Relaxed structures: P42/mnm TiO2(100) on P63/m Si3N4(11-20)

3 cells of TiO2(100) on 1 of Si3N4(11-20), with [001] along [0001]; the film is strained by −1.8% and −4.4% in the plane and +3.8% along its normal. The learned potential PET-MAD placed the film on the substrate, for up to three pairs of terminations. DFT then relaxed up to 6 Å on each side of the interface, with the rest of the substrate held and the rest of the film rigid, and the same atoms of each slab alone.

The interface (40 N, 48 O, 30 Si and 24 Ti atoms), relaxed in r2SCAN+rVV10:
142
Lattice="2.9027 0 0 0 13.1585 0 0 0 51.84" pbc="T T F"
N 2.175 8.691 6.569
Si 0.724 8.297 7.147
N 0.724 6.361 7.432
Si 2.176 5.62 7.848
N 0.724 2.195 7.871
Si 2.176 2.518 8.544
N 2.175 4.357 8.907
N 0.725 8.643 8.991
Si 0.727 10.052 9.844
N 2.178 10.934 10.043
N 2.176 2.006 10.301
Si 0.727 7.56 10.285
N 2.179 6.654 10.411
Si 2.177 4.881 10.512
Si 0.725 1.583 11.096
N 0.724 12.981 11.322
N 0.725 4.542 11.357
Si 2.176 12.086 11.39
N 0.727 8.869 11.575
Si 2.178 9.284 12.535
N 0.726 2.193 12.729
N 2.177 10.965 12.729
Si 0.726 3.907 12.944
N 2.177 4.407 13.752
N 2.177 0.201 14.135
Si 0.726 1.149 14.107
N 2.177 8.551 14.1
Si 2.177 11.636 14.322
Si 0.726 8.101 14.935
N 0.726 6.378 15.122
Si 2.177 5.43 15.151
N 0.726 11.187 15.158
N 0.726 2.172 15.506
Si 2.177 2.672 16.313
N 2.177 4.386 16.528
N 0.726 8.772 16.528
Si 0.726 10.487 16.743
N 2.177 10.986 17.55
N 2.177 1.972 17.898
N 2.177 6.78 17.934
Si 0.726 7.729 17.905
Si 2.177 5.057 18.12
Si 0.726 1.522 18.734
Si 2.177 12.009 18.949
N 0.726 12.958 18.92
N 0.726 4.608 18.956
N 0.726 8.752 19.304
Si 2.177 9.251 20.111
N 0.738 2.155 20.285
N 2.169 10.97 20.345
Si 0.745 3.864 20.536
N 2.198 4.189 21.433
N 2.206 0.195 21.718
Si 0.76 1.112 21.654
N 2.167 8.634 21.71
Si 2.166 11.637 21.978
Si 0.714 8.294 22.576
N 0.799 2.295 22.937
N 0.716 6.561 22.866
N 0.709 11.271 22.854
Si 2.255 3.234 22.95
Si 2.168 6 23.621
N 0.664 8.976 24.148
N 2.403 4.401 24.154
Si 0.649 10.674 24.547
N 2.1 6.84 25.163
Si 0.636 7.761 25.318
N 2.091 11.029 25.408
Si 2.673 4.225 25.864
O 2.763 2.617 26.334
N 1.228 4.644 26.649
O 0.512 8.207 26.883
O 0.513 12.812 26.969
Ti 2.004 11.8 27.341
Ti 1.415 2.839 27.75
Ti 1.826 7.256 27.964
O 0.374 10.648 28.398
O 0.075 1.939 28.623
O 0.366 6.298 28.593
O 1.72 4.075 29.212
O 1.812 8.486 29.241
O 1.754 12.877 29.29
Ti 0.351 9.659 29.955
Ti 0.304 0.621 30.086
Ti 0.294 4.988 30.167
O 1.742 5.968 30.909
O 1.795 10.438 30.877
O 1.731 1.631 31.005
O 0.298 3.838 31.629
O 0.315 8.181 31.585
O 0.302 12.569 31.635
Ti 1.755 2.873 32.473
Ti 1.755 7.26 32.473
Ti 1.755 11.646 32.473
O 0.303 1.973 33.368
O 0.303 6.36 33.368
O 0.303 10.746 33.368
O 1.754 4.166 33.958
O 1.754 8.553 33.958
O 1.754 12.939 33.958
Ti 0.303 0.68 34.853
Ti 0.303 5.066 34.853
Ti 0.303 9.453 34.853
O 1.755 1.58 35.75
O 1.755 5.966 35.75
O 1.755 10.352 35.75
O 0.305 3.772 36.34
O 0.305 8.159 36.34
O 0.305 12.545 36.34
Ti 1.755 2.873 37.236
Ti 1.755 7.26 37.236
Ti 1.755 11.646 37.236
O 0.303 1.973 38.131
O 0.303 6.36 38.131
O 0.303 10.746 38.131
O 1.754 4.166 38.721
O 1.754 8.553 38.721
O 1.754 12.939 38.721
Ti 0.303 0.68 39.616
Ti 0.303 5.066 39.616
Ti 0.303 9.453 39.616
O 1.755 1.567 40.495
O 1.755 5.953 40.495
O 1.755 10.339 40.495
O 0.304 3.762 41.146
O 0.304 8.148 41.146
O 0.304 12.535 41.146
Ti 1.75 2.901 42.019
Ti 1.75 7.288 42.019
Ti 1.75 11.674 42.019
O 0.303 1.838 42.84
O 0.303 6.225 42.84
O 0.303 10.611 42.84
O 1.756 3.94 43.569
O 1.756 8.326 43.569
O 1.756 12.713 43.569
Ti 0.3 0.753 44.318
Ti 0.3 5.139 44.318
Ti 0.3 9.525 44.318
O 1.752 1.31 45.288
O 1.752 5.696 45.288
O 1.752 10.083 45.288

The strained slab of P42/mnm TiO2(100) alone (48 O and 24 Ti atoms), relaxed in r2SCAN+rVV10:
72
Lattice="2.9027 0 0 0 13.1585 0 0 0 32" pbc="T T F"
O 0.306 3.503 6.755
O 0.305 7.888 6.755
O 0.306 12.274 6.755
Ti 1.757 2.943 7.723
Ti 1.757 7.329 7.723
Ti 1.757 11.715 7.723
O 0.306 1.745 8.473
O 0.305 6.132 8.474
O 0.306 10.518 8.474
O 1.757 4.023 9.215
O 1.757 8.409 9.215
O 1.757 12.795 9.214
Ti 0.305 0.701 10.025
Ti 0.307 5.087 10.025
Ti 0.307 9.473 10.025
O 1.757 1.584 10.893
O 1.757 5.97 10.893
O 1.757 10.356 10.893
O 0.306 3.777 11.56
O 0.306 8.163 11.56
O 0.306 12.549 11.56
Ti 1.757 2.871 12.428
Ti 1.757 7.257 12.428
Ti 1.757 11.643 12.428
O 0.305 1.971 13.323
O 0.305 6.357 13.323
O 0.305 10.743 13.323
O 1.756 4.164 13.914
O 1.756 8.55 13.914
O 1.756 12.936 13.914
Ti 0.305 0.678 14.808
Ti 0.305 5.064 14.808
Ti 0.305 9.45 14.808
O 1.758 1.577 15.705
O 1.758 5.963 15.705
O 1.758 10.35 15.705
O 0.307 3.77 16.295
O 0.307 8.156 16.295
O 0.307 12.542 16.295
Ti 1.757 2.871 17.191
Ti 1.757 7.257 17.191
Ti 1.757 11.643 17.191
O 0.305 1.971 18.086
O 0.305 6.357 18.086
O 0.305 10.743 18.086
O 1.756 4.164 18.676
O 1.756 8.55 18.676
O 1.756 12.936 18.676
Ti 0.305 0.678 19.571
Ti 0.305 5.064 19.571
Ti 0.305 9.45 19.571
O 1.758 1.565 20.45
O 1.758 5.951 20.45
O 1.758 10.337 20.45
O 0.307 3.76 21.101
O 0.307 8.146 21.101
O 0.307 12.532 21.101
Ti 1.752 2.899 21.974
Ti 1.752 7.285 21.974
Ti 1.752 11.671 21.974
O 0.306 1.836 22.795
O 0.306 6.222 22.795
O 0.306 10.608 22.795
O 1.759 3.938 23.524
O 1.759 8.324 23.524
O 1.759 12.71 23.524
Ti 0.303 0.75 24.273
Ti 0.303 5.136 24.273
Ti 0.303 9.523 24.273
O 1.754 1.308 25.243
O 1.754 5.694 25.243
O 1.754 10.08 25.243

The interface (40 N, 48 O, 30 Si and 24 Ti atoms), relaxed in r2SCAN+rVV10:
142
Lattice="2.9027 0 0 0 13.1585 0 0 0 53.76" pbc="T T F"
Si 0.723 1.399 6.849
N 2.174 0.31 6.857
Si 2.177 12.026 7.676
N 0.725 11.304 8.061
N 0.723 2.19 8.356
Si 2.175 2.754 9.191
N 2.178 4.4 9.409
N 0.726 8.762 9.37
Si 0.726 10.371 9.684
N 2.176 11.067 10.361
N 2.176 1.888 10.72
Si 0.725 7.73 10.719
N 2.176 6.799 10.831
Si 2.176 5.08 10.958
Si 0.725 1.514 11.577
N 0.725 4.628 11.828
Si 2.177 12.023 11.821
N 0.725 12.953 11.801
N 0.725 8.768 12.165
Si 2.177 9.241 12.955
N 0.726 2.193 13.172
N 2.177 10.965 13.172
Si 0.726 3.907 13.387
N 2.177 4.407 14.194
Si 0.726 1.149 14.549
N 2.177 8.551 14.542
N 2.177 0.201 14.578
Si 2.177 11.636 14.764
Si 0.726 8.101 15.378
Si 2.177 5.43 15.594
N 0.726 6.378 15.565
N 0.726 11.187 15.6
N 0.726 2.172 15.948
Si 2.177 2.672 16.755
N 2.177 4.386 16.971
N 0.726 8.772 16.971
Si 0.726 10.487 17.186
N 2.177 10.986 17.993
N 2.177 1.972 18.341
Si 0.726 7.729 18.348
N 2.177 6.78 18.377
Si 2.177 5.057 18.563
Si 0.726 1.522 19.177
N 0.726 4.608 19.399
Si 2.177 12.009 19.392
N 0.726 12.958 19.363
N 0.726 8.752 19.747
Si 2.177 9.251 20.554
N 0.731 2.209 20.762
N 2.174 10.966 20.768
Si 0.73 3.928 20.989
N 2.182 4.413 21.79
N 2.195 0.221 22.128
Si 0.746 1.16 22.12
N 2.174 8.521 22.134
Si 2.175 11.67 22.339
Si 0.723 8.058 22.999
Si 2.184 5.402 23.246
N 0.732 6.344 23.192
N 0.721 11.272 23.195
N 0.77 2.112 23.571
Si 2.224 2.681 24.333
N 2.199 4.351 24.612
N 0.698 8.782 24.561
Si 0.696 10.457 24.713
N 2.143 11.014 25.554
N 2.253 1.851 25.927
Si 0.802 1.483 26.734
Si 2.081 11.976 26.908
N 0.637 12.924 27.147
O 1.066 2.245 28.21
O 1.967 11.079 28.325
O 1.567 6.824 28.387
Ti 0.104 7.38 29.342
Ti 2.788 3.033 29.457
Ti 0.416 11.845 29.504
O 1.336 4.102 29.968
O 1.59 8.564 30.137
O 1.833 12.949 30.06
O 0.143 1.914 30.841
O 0.064 6.218 30.801
O 0.207 10.698 30.867
Ti 1.519 5.288 31.747
Ti 1.659 9.593 31.71
Ti 1.582 0.888 31.769
O 0.079 4.278 32.485
O 0.153 13.076 32.535
O 0.183 8.678 32.56
O 1.587 2.113 33.217
O 1.58 6.475 33.201
O 1.601 10.903 33.222
Ti 0.137 3.057 34.099
Ti 0.137 7.443 34.099
Ti 0.137 11.829 34.099
O 1.588 3.957 34.994
O 1.588 8.343 34.994
O 1.588 12.729 34.994
O 0.136 1.764 35.585
O 0.136 6.15 35.585
O 0.136 10.536 35.585
Ti 1.588 0.864 36.479
Ti 1.588 5.25 36.479
Ti 1.588 9.636 36.479
O 0.138 4.351 37.376
O 0.138 8.737 37.376
O 0.138 13.123 37.376
O 1.59 2.158 37.966
O 1.59 6.544 37.966
O 1.59 10.93 37.966
Ti 0.137 3.057 38.862
Ti 0.137 7.443 38.862
Ti 0.137 11.829 38.862
O 1.588 3.957 39.757
O 1.588 8.343 39.757
O 1.588 12.729 39.757
O 0.136 1.764 40.347
O 0.136 6.15 40.347
O 0.136 10.536 40.347
Ti 1.588 0.864 41.242
Ti 1.588 5.25 41.242
Ti 1.588 9.636 41.242
O 0.138 4.363 42.121
O 0.138 8.749 42.121
O 0.138 13.136 42.121
O 1.589 2.168 42.772
O 1.589 6.554 42.772
O 1.589 10.94 42.772
Ti 0.132 3.029 43.645
Ti 0.132 7.415 43.645
Ti 0.132 11.801 43.645
O 1.589 4.092 44.466
O 1.589 8.478 44.466
O 1.589 12.864 44.466
O 0.139 1.99 45.195
O 0.139 6.376 45.195
O 0.139 10.762 45.195
Ti 1.586 0.792 45.944
Ti 1.586 5.178 45.944
Ti 1.586 9.564 45.944
O 0.134 0.234 46.914
O 0.134 4.62 46.914
O 0.134 9.006 46.914
